Relaxed structures: amorphous C85Si10H5 at 2.803 g/cm³

A learned potential made each cell by melting and quenching, and DFT then relaxed it at 0 K.

A cell of the glass, at a fixed density (C88H4Si11), relaxed in r2SCAN+rVV10:
103
Lattice="9.3277 0 0 0 9.3277 0 0 0 9.3277" pbc="T T T"
C 4.248 8.396 0.315
C 8.244 8.341 0.446
C 0.55 5.164 0.514
Si 3.318 2.444 0.637
C 0.08 6.481 0.627
C 0.396 1.452 0.725
C 1.402 2.559 0.692
Si 2.639 5.287 0.737
C 5.381 4.117 1.132
C 7.717 4.201 1.244
H 6.037 1.908 1.318
C 3.922 4.014 1.447
C 0.661 0.355 1.494
Si 6.494 0.525 1.51
C 2.028 7.772 1.548
C 9.146 8.549 1.45
C 4.933 8.791 1.642
C 0.579 7.33 1.678
C 9.035 4.566 1.789
Si 3.567 0.716 2.023
C 6.527 4.013 2.037
C 2.824 6.608 2.094
C 1.941 9.15 2.21
Si 0.995 3.354 2.358
H 7.848 6.211 2.588
C 4.224 6.611 2.624
C 5.121 7.694 2.656
C 8.732 5.657 2.944
C 3.721 4.204 2.97
C 0.553 6.635 3.01
C 7.454 0.31 3.146
C 1.97 6.002 3.223
C 6.62 3.455 3.337
H 8.188 1.074 3.405
C 2.231 4.486 3.358
C 4.489 5.441 3.36
C 4.206 2.918 3.554
C 6.157 7.652 3.648
C 3.292 1.824 3.695
C 1.544 9.073 3.699
Si 1.22 1.637 3.843
C 5.548 2.687 3.893
C 7.186 8.615 3.997
C 0.857 7.682 4.129
C 7.661 3.791 4.234
C 8.393 4.957 4.201
C 5.298 5.557 4.491
C 2.085 6.819 4.547
C 3.697 0.792 4.583
C 6.175 6.623 4.565
C 2.679 9.09 4.765
C 3.166 7.72 4.95
C 5.726 1.9 5.081
Si 2.222 4.227 5.26
C 4.763 0.968 5.446
C 0.047 7.795 5.391
C 7.846 8.093 5.376
Si 0.424 2.781 5.646
C 7.779 3.239 5.61
C 8.319 5.569 5.555
C 7.221 6.745 5.614
C 5.16 4.846 5.683
C 1.774 5.972 5.794
C 1.858 0.087 6.009
C 6.768 2.26 5.989
C 4.033 4.073 6.043
C 0.282 6.313 6.126
C 0.616 8.921 6.126
C 3.677 7.424 6.196
C 7.634 4.427 6.569
C 7.732 8.976 6.645
C 6.144 5.083 6.84
C 2.868 6.431 6.784
C 8.926 0.217 6.864
C 4.614 0.532 6.891
C 2.165 1.152 6.893
C 4.572 8.272 7.05
C 6.768 6.614 7.077
C 1.04 2.035 7.249
C 3.399 1.415 7.338
C 6.727 1.981 7.312
C 4.292 3.677 7.392
C 9.242 6.019 7.511
C 5.946 7.793 7.61
C 9.126 1.367 7.677
C 5.806 0.915 7.752
C 6.769 9.072 7.82
C 8.187 3.951 8.049
C 5.283 4.534 7.958
C 8.023 6.563 7.951
C 7.994 2.342 8.061
C 3.529 2.693 8.124
Si 1.583 3.379 8.345
C 0.278 4.73 8.332
Si 3.786 6.01 8.287
C 4.766 7.649 8.476
H 5.413 1.111 8.752
C 8.535 1.337 9.084
Si 2.477 8.313 9.122
C 7.531 0.117 9.218
C 5.922 4.276 9.202
C 7.34 4.293 9.237
C 8.342 7.023 9.277

A cell of the glass, at a fixed density (C89H6Si10), relaxed in r2SCAN+rVV10:
105
Lattice="9.2957 0 0 0 9.2957 0 0 0 9.2957" pbc="T T T"
C 2.442 6.117 0.135
C 6.266 0.216 0.28
C 7.158 6.912 0.262
C 1.624 5.097 0.416
C 4.901 5.739 0.439
C 9.041 1.782 0.494
C 0.098 8.017 0.516
C 2.379 8.735 0.468
C 5.355 4.234 0.576
C 2.632 0.958 0.693
C 7.76 2.629 0.702
C 3.612 6.435 1.009
C 6.095 6.364 1.034
C 8.309 7.389 1.032
C 3.739 8.02 0.994
H 3.594 1.081 1.175
C 8.25 4.095 1.158
C 1.268 8.149 1.274
C 5.963 0.931 1.428
H 1.954 1.275 1.554
C 1.5 4.488 1.649
C 6.645 2.231 1.766
C 5.824 3.545 1.813
C 0.276 4.007 1.96
C 7.117 4.404 2.217
C 6.376 5.796 2.342
C 4.117 8.617 2.35
Si 0.233 1.479 2.433
H 3.254 3.682 2.406
C 3.476 5.91 2.45
C 8.33 7.173 2.397
C 5.005 0.459 2.485
C 1.377 7.433 2.473
C 2.623 4.603 2.597
H 7.533 0.195 2.728
C 7.098 6.897 2.954
C 5.03 5.69 3.132
C 0.2 7.084 3.108
C 0.067 3.296 3.167
C 2.57 6.926 3.244
C 7.123 2.217 3.284
C 7.965 0.909 3.439
C 7.854 3.573 3.418
Si 4.907 3.859 3.475
C 3.46 8.113 3.473
C 5.048 1.063 3.781
C 6.473 7.448 4.031
C 5.821 2.287 4.105
C 2.194 4.545 4.08
C 1.164 3.391 4.227
C 5.388 6.555 4.27
C 1.856 6.135 4.441
C 0.328 6.535 4.485
C 7.725 4.356 4.622
C 7.906 0.151 4.788
C 3.526 4.313 4.812
C 3.591 8.631 4.774
C 4.49 0.445 4.912
C 6.835 8.439 4.9
Si 1.948 1.926 5.033
C 8.525 5.516 5.029
C 4.997 6.382 5.526
Si 0.074 8.334 5.488
C 5.905 2.749 5.556
C 6.743 3.991 5.587
C 3.851 5.55 5.697
C 2.558 6.527 5.738
C 2.891 8.005 5.846
C 1.242 0.453 6.018
C 7.714 0.896 6.108
Si 3.851 2.957 6.088
C 5.237 0.548 6.226
C 6.169 8.518 6.226
C 7.969 5.784 6.272
C 6.339 1.618 6.426
C 5.362 7.344 6.516
C 6.874 4.945 6.586
Si 9.281 1.557 6.926
C 2.35 8.976 6.888
C 1.994 5.97 7.015
C 7.392 8.95 7.127
C 8.646 8.012 7.275
Si 3.51 4.877 7.401
C 8.553 6.482 7.424
Si 3.717 0.831 7.541
C 0.696 5.945 7.729
C 4.982 7.219 7.809
C 6.733 1.809 7.88
C 6.295 5.113 7.909
C 1.875 6.837 8.244
C 1.768 8.369 8.241
C 4.943 5.849 8.253
C 7.272 0.517 8.423
C 0.199 8.631 8.473
Si 0.932 2.808 8.557
C 7.673 5.813 8.559
C 8.818 0.731 8.655
C 6.94 2.827 8.724
C 0.565 4.831 8.729
C 2.646 1.927 8.833
C 6.076 3.958 8.754
H 6.827 7.626 8.824
Si 4.813 8.629 8.933
H 3.332 2.742 9.118
C 8.521 4.894 9.248

A cell of the glass, at a fixed density (C88H4Si11), relaxed in r2SCAN+rVV10:
103
Lattice="9.3277 0 0 0 9.3277 0 0 0 9.3277" pbc="T T T"
C 0.717 4.819 0.099
C 8.258 5.233 0.089
C 5.548 3.726 0.226
C 1.92 2.404 0.315
C 5.483 6.857 0.32
C 6.859 7.346 0.438
C 6.959 8.939 0.385
C 8.847 1.855 0.563
C 4.73 0.863 0.738
C 9.315 8.191 0.803
C 2.205 7.256 0.862
C 3.276 2.714 0.967
C 5.869 0.117 1.321
C 0.712 2.569 1.275
C 4.782 7.32 1.39
C 1.226 8.182 1.398
C 8.151 8.851 1.4
C 0.694 4.133 1.5
C 3.087 4.171 1.546
C 7.888 4.927 1.493
C 4.049 1.641 1.617
C 5.456 4.346 1.572
C 3.393 7.509 1.565
C 8.443 0.975 1.852
C 6.576 4.977 2.12
C 7.208 7.693 2.052
C 5.726 8.157 2.229
C 8.817 4.335 2.258
C 1.847 4.551 2.265
C 4.284 4.599 2.263
C 1.729 8.949 2.499
Si 6.747 1.193 2.644
C 0.314 1.679 2.584
C 3.037 8.331 2.788
C 4.243 1.358 3.02
C 7.652 6.709 3.062
C 1.337 0.766 3.219
C 6.593 5.705 3.26
C 6.829 2.753 3.525
C 1.733 5.246 3.455
H 2.848 7.51 3.524
C 3.995 9.256 3.508
Si 8.685 3.055 3.593
C 4.176 5.208 3.603
C 5.352 8.453 3.658
C 8.827 6.866 3.803
C 4.574 2.124 4.132
C 6.433 0.061 4.233
C 0.603 5.949 4.219
C 5.707 3.021 4.256
C 2.943 5.367 4.253
C 5.417 5.82 4.268
C 8.876 8.17 4.375
C 2.014 1.087 4.455
C 5.144 7.291 4.644
C 7.902 9.128 4.565
C 3.305 0.251 4.84
H 0.5 8.405 4.846
C 1.635 2.216 5.243
C 0.191 2.758 5.248
C 4.318 1.3 5.423
H 5.94 7.461 5.378
C 5.81 0.725 5.526
C 5.906 3.752 5.524
C 1.039 6.138 5.535
C 5.741 5.084 5.631
C 2.566 5.924 5.667
Si 3.587 7.725 5.662
Si 8.529 1.128 5.753
C 6.805 1.634 6.04
C 2.446 2.694 6.329
C 6.681 2.93 6.41
H 1.674 8.285 6.391
C 3.704 2.156 6.608
Si 0.002 4.05 6.685
C 0.163 6.203 6.764
C 2.652 5.076 6.97
C 6.033 5.713 6.969
Si 6.112 8.885 7.044
Si 7.561 6.874 7.05
C 1.852 3.81 7.203
C 4.356 8.171 7.3
C 7.682 3.378 7.413
C 1.359 8.404 7.435
Si 8.919 9.239 7.685
C 4.193 2.207 8.003
C 0.872 7.037 8.032
C 3.647 9.226 8.021
C 2.289 0.056 8.126
Si 4.68 6.536 8.056
C 3.04 5.638 8.322
C 7.056 0.364 8.419
Si 6.742 4.599 8.358
C 4.422 0.998 8.626
Si 7.326 2.2 8.845
C 1.778 3.748 8.759
C 0.269 1.029 8.912
C 1.619 1.141 8.865
C 7.898 6.692 8.927
C 9.076 7.543 8.892
C 1.781 6.298 9.028
C 4.145 3.289 9.083
C 3.1 4.404 9.191

A cell of the glass, at a fixed density (C88H6Si10), relaxed in r2SCAN+rVV10:
104
Lattice="9.2682 0 0 0 9.2682 0 0 0 9.2682" pbc="T T T"
C 3.265 2.283 0.109
C 5.937 2.816 0.063
C 9.195 4.381 0.125
Si 5.557 9.035 0.102
C 0.21 5.834 0.23
C 6.73 6.348 0.431
H 8.245 9.093 0.388
C 1.603 8.122 0.718
C 2.452 3.501 0.775
C 3.138 4.833 1.049
C 2.953 8.726 1.035
C 2.934 1.086 1.058
C 5.403 6.514 1.101
C 9.036 6.682 1.221
C 6.226 2.311 1.42
C 7.834 2.449 1.432
C 8.583 3.851 1.48
C 7.67 6.34 1.62
C 0.534 7.815 1.564
C 5.767 0.856 1.684
C 1.705 2.884 1.858
C 5.151 5.362 1.985
C 2.06 1.572 2.083
C 7.618 4.917 2.157
C 5.686 7.537 2.157
C 6.172 4.544 2.285
C 3.715 5.29 2.427
C 0.546 3.53 2.458
C 6.954 7.284 2.537
C 3.217 8.186 2.488
C 5.835 3.198 2.674
H 0.856 4.514 2.823
H 8.114 0.848 2.931
C 8.027 1.931 2.87
C 0.502 8.307 2.903
C 5.463 0.416 2.965
C 4.729 8.327 3.034
H 1.197 6.46 3.13
C 3.29 6.636 3.108
H 7.948 4.988 3.193
C 1.59 0.88 3.27
C 4.5 3.198 3.359
C 1.943 8.718 3.378
C 3.562 4.222 3.473
C 6.771 2.422 3.638
C 9.209 2.666 3.558
C 7.48 7.534 3.831
C 1.997 6.493 3.857
C 8.778 8.088 3.92
C 5.734 1.336 4.126
C 0.728 1.483 4.183
C 4.443 2.14 4.232
C 4.358 7.291 4.198
C 8.612 3.646 4.511
C 2.671 4.247 4.599
C 2.095 7.873 4.601
C 7.28 3.34 4.726
H 8.748 5.77 4.848
C 5.398 6.407 4.849
C 1.715 5.408 4.879
C 6.708 7.008 4.92
C 0.09 4.878 4.996
C 3.449 2.007 5.174
C 3.451 7.926 5.283
C 9.153 8.401 5.291
C 0.312 0.793 5.382
C 2.607 3.126 5.443
C 1.167 7.785 5.749
C 6.353 3.355 5.834
C 4.966 5.476 5.832
Si 6.375 1.465 5.931
Si 3.48 0.426 6.102
C 1.733 6.376 6.194
C 7.077 7.32 6.277
C 5.422 4.204 6.356
C 8.203 8.081 6.389
C 3.084 7.045 6.59
C 1.77 3.228 6.664
Si 0.062 4.303 6.738
Si 8.445 1.203 6.759
C 4.066 5.999 6.913
Si 1.5 9.214 7.031
C 1.211 5.606 7.336
C 6.27 7.187 7.504
Si 5.025 1.04 7.614
C 8.585 8.792 7.563
C 4.724 3.948 7.712
C 2.08 4.376 7.678
C 5.072 6.612 7.814
C 3.525 4.877 7.852
C 2.793 7.965 7.913
Si 1.704 2.018 8.058
C 8.191 4.063 8.203
C 0.964 6.375 8.501
C 4.629 2.625 8.566
Si 7.719 2.316 8.708
Si 6.431 4.612 8.71
C 1.678 7.519 8.746
C 6.863 7.609 8.811
C 8.004 8.506 8.773
C 1.342 3.701 8.976
C 3.833 8.132 9.149
C 3.545 5.492 9.226
C 4.409 6.7 9.23

A cell of the glass, at a fixed density (C89H6Si10), relaxed in r2SCAN+rVV10:
105
Lattice="9.2957 0 0 0 9.2957 0 0 0 9.2957" pbc="T T T"
C 5.549 4.319 0.075
C 6.737 2.155 0.186
C 4.595 8.625 0.196
Si 1.722 4.886 0.422
C 8.564 0.497 0.487
C 6.624 5.303 0.507
C 0.642 6.458 0.529
C 5.643 1.498 0.975
C 6.021 6.483 1.136
C 7.404 9.015 1.105
C 1.036 2.115 1.207
C 1.67 9.292 1.15
C 4.795 3.802 1.263
C 0.422 0.784 1.513
C 4.669 6.101 1.634
C 4.91 2.537 1.743
C 4.063 8.428 1.665
H 9.088 3.845 1.809
C 9.069 6.874 1.785
C 6.348 0.481 1.921
C 4.246 4.847 2.013
C 2.762 9.211 1.971
C 1.847 4.234 2.147
C 3.727 7.041 2.085
C 7.878 7.955 2.098
C 1.87 2.719 2.15
C 6.524 7.309 2.392
C 0.365 4.491 2.502
C 8.896 5.78 2.549
C 5.434 8.624 2.572
C 3.005 4.928 2.924
C 2.791 6.449 2.875
C 9.293 0.545 2.98
C 6.926 1.319 2.999
C 2.504 2.048 3.169
C 4.772 2.412 3.157
C 2.537 0.533 3.336
H 1.936 6.94 3.314
C 8.407 8.681 3.285
C 8.212 1.459 3.509
C 7.811 5.534 3.461
C 6.681 6.305 3.502
C 6.016 2.117 3.69
C 1.162 0.176 3.841
C 3.578 2.683 3.978
C 4.846 8.649 3.971
Si 8.782 4.125 4.116
C 3.113 4.143 4.319
C 3.612 0.214 4.445
C 5.583 6.219 4.393
C 8.14 2.448 4.657
C 6.692 2.882 4.661
H 8.692 7.083 4.664
C 4.887 7.462 4.665
C 8.643 8.176 4.713
C 0.776 8.623 4.812
C 3.635 1.638 5.096
Si 1.519 3.604 5.11
C 5.264 5.035 5.05
C 6.364 4.077 5.24
C 3.822 4.829 5.522
C 3.099 8.593 5.575
H 4.507 1.731 5.732
C 3.109 6.178 5.775
C 3.966 7.411 5.826
C 1.696 8.064 5.766
C 7.625 8.451 5.834
C 1.796 6.565 5.923
Si 1.9 1.629 6.212
Si 0.544 5.253 6.243
C 7.244 0.483 6.334
Si 8.67 1.706 6.394
Si 7.539 4.792 6.537
C 6.786 7.537 6.471
H 6.046 2.572 6.64
C 2.275 9.141 6.658
C 6.491 6.192 6.913
C 5.993 0.355 7.036
Si 3.918 3.706 7.207
C 5.827 8.288 7.201
C 4.602 7.483 7.263
C 5.435 2.644 7.52
C 5.26 6.155 7.566
H 9.17 0.037 7.698
C 5.047 1.216 7.781
C 2.66 2.388 7.837
C 8.623 2.659 8.147
C 2.706 9.118 8.066
C 7.658 3.9 8.162
C 3.498 1.149 8.269
C 4.545 5.103 8.363
C 3.71 8.005 8.381
C 6.305 3.273 8.614
C 8.289 7.607 8.591
C 9.213 8.866 8.69
Si 1.093 2.906 8.817
C 8.708 6.35 8.917
C 2.885 6.898 8.853
C 3.297 5.588 8.996
C 7.777 5.159 9.083
Si 6.428 7.981 9.117
C 1.475 8.752 9.051
C 4.692 0.823 9.219
C 7.979 1.749 9.192
C 1.661 7.332 9.262
